Relaxed structures from a DFT study of gaseous SnMe3(NMe2); name: (dimethylamido)trimethyltin

They can include metastable forms and fragments. An ion may have rearranged or come apart. Learned potentials proposed many of the starting structures.

The neutral form of SnMe3(NMe2) (5 C, 15 H, 1 N and 1 Sn atoms, singlet), relaxed in ωB97X-D3(BJ):
22
pbc="F F F"
Sn 0.463 0.347 -0.483
C 0.992 -0.851 -2.159
H 0.096 -1.089 -2.751
H 1.706 -0.319 -2.805
H 1.459 -1.794 -1.836
C -0.191 2.296 -1.033
H 0.542 2.776 -1.699
H -0.315 2.933 -0.144
H -1.155 2.236 -1.559
C 2.074 0.45 0.92
H 1.772 1.023 1.809
H 2.953 0.939 0.474
H 2.367 -0.561 1.243
C -0.992 -1.971 0.682
N -1.14 -0.562 0.376
C -1.791 0.161 1.449
H -0.513 -2.501 -0.157
H -1.981 -2.442 0.843
H -0.388 -2.167 1.596
H -1.909 1.224 1.183
H -1.243 0.113 2.416
H -2.805 -0.243 1.634

The cation of SnMe3(NMe2) (5 C, 15 H, 1 N and 1 Sn atoms, charge +1, doublet), relaxed in ωB97X-D3(BJ):
22
pbc="F F F"
Sn 0.61 0.576 -0.552
C 0.664 -0.617 -2.292
H -0.336 -0.696 -2.74
H 1.338 -0.152 -3.026
H 1.045 -1.623 -2.065
C -0.438 2.402 -0.659
H 0.155 3.113 -1.254
H -0.585 2.834 0.34
H -1.41 2.272 -1.156
C 2.313 0.508 0.692
H 2.099 0.964 1.668
H 3.129 1.072 0.216
H 2.652 -0.528 0.837
C -0.463 -2.036 0.892
N -0.761 -0.647 0.661
C -1.966 -0.146 1.265
H 0.568 -2.273 0.599
H -1.155 -2.652 0.285
H -0.63 -2.302 1.949
H -2.229 0.84 0.862
H -1.802 -0.054 2.357
H -2.798 -0.856 1.121

The anion of SnMe3(NMe2) (5 C, 15 H, 1 N and 1 Sn atoms, charge -1, doublet), relaxed in ωB97X-D3(BJ):
22
pbc="F F F"
Sn 0.68 0.139 0.155
C 0.9 -0.324 -1.97
H -0.091 -0.446 -2.436
H 1.427 0.509 -2.467
H 1.487 -1.243 -2.137
C -0.085 2.186 0.101
H 0.534 2.784 -0.591
H -0.048 2.671 1.092
H -1.127 2.192 -0.258
C 2.86 0.754 0.447
H 3.002 1.202 1.445
H 3.121 1.498 -0.329
H 3.522 -0.123 0.351
C -1.421 -2.14 -0.022
N -1.385 -0.72 0.213
C -2.106 -0.397 1.417
H -0.829 -2.397 -0.918
H -2.461 -2.5 -0.199
H -1.018 -2.752 0.824
H -2.04 0.686 1.626
H -1.734 -0.93 2.327
H -3.188 -0.651 1.328
